Relaxed point defects in Cu2CdSnS4 (I-4)

Each is one defect in a periodic cell, named by the atoms that it adds and removes. Nearby atoms may have rearranged, and its site needn't be the most stable one. Unless it was free, the lattice is the bulk crystal's, which may come from another functional.

Cd in place of one Cu atom (Cd13Cu23S48Sn12, charge +1), relaxed in r2SCAN:
96
Lattice="-8.2749 -8.2749 -5.5703 8.2749 -8.2749 -5.5703 5.5166 -5.5166 11.1406" pbc="T T T"
S 1.359 -15.343 -9.836
Cd 0.004 -13.789 -8.355
S 1.558 -12.441 -6.871
Cd 5.529 -11.046 -5.588
Cu -2.748 -8.273 -5.57
Cu 2.815 -13.825 -5.516
Cd -0.039 -10.967 -5.504
S -3.939 -9.636 -4.157
S 3.977 -17.974 -4.143
S 1.545 -15.123 -4.142
S -1.539 -12.469 -4.143
S 4 -12.448 -4.131
S 1.548 -9.582 -4.123
S 7.062 -9.616 -4.136
S -1.539 -6.945 -4.142
S 3.964 -6.94 -4.134
Cu 2.762 -16.557 -2.787
Sn -0.003 -13.801 -2.778
Sn 5.54 -13.782 -2.785
Cu -2.734 -11.042 -2.77
Cu 2.742 -11.05 -2.79
Cu 8.282 -11.045 -2.786
Sn -5.436 -8.333 -2.754
Sn 0 -8.257 -2.766
Sn 5.457 -8.347 -2.81
Cu -2.742 -5.524 -2.778
Cu 2.739 -5.515 -2.79
S 4.182 -15.31 -1.451
S 1.309 -17.759 -1.447
S 1.317 -12.25 -1.43
S -4.179 -12.246 -1.424
S 6.857 -12.24 -1.422
S -1.323 -9.81 -1.417
S 4.153 -9.849 -1.409
S 9.716 -9.833 -1.431
S -4.172 -6.73 -1.422
S 1.336 -6.722 -1.416
S -1.318 -4.307 -1.426
S 4.173 -4.306 -1.432
S 6.721 -6.865 -1.303
Cu 5.541 -16.486 -0.041
Cd -2.758 -13.788 0.003
Cd 2.757 -13.783 -0.01
Cd 8.287 -13.779 -0.01
Cu -5.505 -11.041 0.009
Cu 0.004 -11.031 0.004
Cu 5.514 -11.045 -0.001
Cd -2.742 -8.274 0.023
Cd 2.746 -8.267 0.014
Cu 0.005 -5.514 0.007
Cu 5.458 -5.484 0.046
Cd 2.741 -2.763 0.009
Cu -0.029 -0.059 -0.033
Cd 8.315 -8.342 0.059
S 4.169 -17.754 1.301
S 1.18 -15.197 1.403
S 6.735 -15.207 1.426
S -1.223 -12.351 1.423
S 4.301 -12.371 1.416
S 9.822 -12.363 1.429
S 1.217 -9.707 1.432
S 6.714 -9.72 1.435
S -1.202 -6.842 1.432
S 4.279 -6.846 1.449
S 1.219 -4.189 1.432
Sn 2.682 -16.493 2.809
Sn 8.338 -16.474 2.76
Cu -0.019 -13.782 2.777
Cu 5.515 -13.786 2.777
Cu 11.051 -13.784 2.778
Sn -2.756 -11.025 2.781
Sn 2.77 -11.033 2.775
Sn 8.263 -11.049 2.781
Cu 0.01 -8.276 2.788
Cu 5.51 -8.282 2.784
Sn 2.751 -5.51 2.807
S -1.426 -15.028 4.124
S 4.09 -14.998 4.13
S 1.445 -12.59 4.124
S 6.939 -12.584 4.146
S 12.478 -12.573 4.145
S -1.429 -9.481 4.144
S 4.088 -9.494 4.142
S 6.931 -7.061 4.14
S 9.635 -14.971 4.16
S 1.429 -7.062 4.155
Cd 10.971 -11.072 5.503
Cd 0.07 -10.989 5.504
Cu 8.267 -13.781 5.574
Cd 5.511 -11.037 5.565
Cu 2.765 -8.28 5.571
Cu 8.255 -8.279 5.558
S 1.561 -9.606 7.01
S 7.054 -9.611 6.984
S 3.977 -6.944 6.994
Sn 5.512 -8.286 8.34

Cu in place of one Cd atom (Cd11Cu25S48Sn12, charge -1), relaxed in r2SCAN:
96
Lattice="-8.2749 -8.2749 -5.5703 8.2749 -8.2749 -5.5703 5.5166 -5.5166 11.1406" pbc="T T T"
S 1.21 -15.215 -9.694
Cu -0.028 -13.832 -8.283
S 1.431 -12.572 -6.981
S -1.303 -15.126 -6.86
Cu -2.702 -13.83 -5.587
Cd -5.499 -11.038 -5.563
Cd -0.006 -11.031 -5.556
Cu -2.779 -8.27 -5.561
Cu 8.276 -8.277 -5.559
Cu 2.706 -13.853 -5.546
Cd 5.5 -11.027 -5.537
S 1.419 -15.251 -4.276
S 3.976 -17.976 -4.153
S -1.535 -6.938 -4.152
S -1.534 -12.464 -4.133
S 3.953 -12.494 -4.149
S -4.001 -9.588 -4.12
S 1.548 -9.587 -4.147
S 7.057 -9.609 -4.13
S 4.014 -6.946 -4.111
Cu 2.72 -16.522 -2.85
Sn 0.032 -13.855 -2.848
Sn 5.516 -13.791 -2.779
Cu -2.77 -11.038 -2.789
Cu 2.764 -11.037 -2.79
Sn 0.005 -8.265 -2.782
Cu -2.758 -5.519 -2.786
Cu 2.778 -5.518 -2.773
Cu 8.313 -10.976 -2.712
Sn -5.579 -8.302 -2.72
Sn 5.585 -8.243 -2.717
S 1.324 -12.274 -1.457
S 1.338 -17.761 -1.441
S 4.165 -15.343 -1.449
S -4.219 -12.222 -1.418
S 6.846 -12.246 -1.422
S -1.33 -9.813 -1.433
S 4.195 -9.814 -1.437
S -4.193 -6.733 -1.435
S 1.333 -6.722 -1.415
S -1.335 -4.29 -1.418
S 4.216 -4.312 -1.409
S 9.584 -9.689 -1.288
Cu 5.491 -16.562 -0.005
Cd -2.761 -13.781 -0.035
Cd 2.768 -13.775 -0.009
Cd 8.279 -13.785 0.004
Cu -0.002 -11.055 -0.02
Cu 5.56 -10.983 0.021
Cu 10.977 -10.984 -0.012
Cd -2.764 -8.262 -0.009
Cd 2.774 -8.282 -0.008
Cu 8.273 -8.273 0
Cu 0.014 -5.487 0.021
S 6.852 -9.58 1.292
S 1.227 -15.222 1.418
S 6.727 -15.224 1.419
S -1.221 -12.371 1.42
S 9.809 -12.355 1.43
S 4.325 -12.345 1.417
S 1.219 -9.716 1.41
S -1.214 -6.842 1.423
S 4.301 -6.837 1.42
S 4.301 -17.902 1.453
S 1.215 -4.15 1.461
Sn 8.249 -10.963 2.721
Cu 5.563 -8.302 2.717
Sn 2.762 -16.552 2.79
Sn 8.269 -16.551 2.788
Cu -0.001 -13.802 2.777
Cu 5.532 -13.783 2.793
Cu 11.025 -13.79 2.778
Sn -2.763 -11.036 2.779
Sn 2.769 -11.034 2.776
Cu -0.001 -8.288 2.775
Sn 2.76 -5.512 2.784
S -1.422 -15.014 4.149
S 4.085 -15 4.148
S 9.605 -15.007 4.145
S 1.426 -12.569 4.135
S 12.463 -12.58 4.145
S 6.977 -12.546 4.128
S -1.427 -9.5 4.144
S 4.112 -9.484 4.111
S 1.427 -7.062 4.14
S 6.94 -7.057 4.13
Cu 8.299 -13.763 5.581
Cd -0.009 -11.047 5.589
Cd 5.529 -11.033 5.552
Cd 11.019 -11.03 5.564
Cu 2.77 -8.285 5.558
Cu 8.269 -8.278 5.559
S 1.543 -9.602 6.992
S 7.063 -9.608 7.004
S 3.98 -6.94 6.988
Sn 5.516 -8.273 8.356
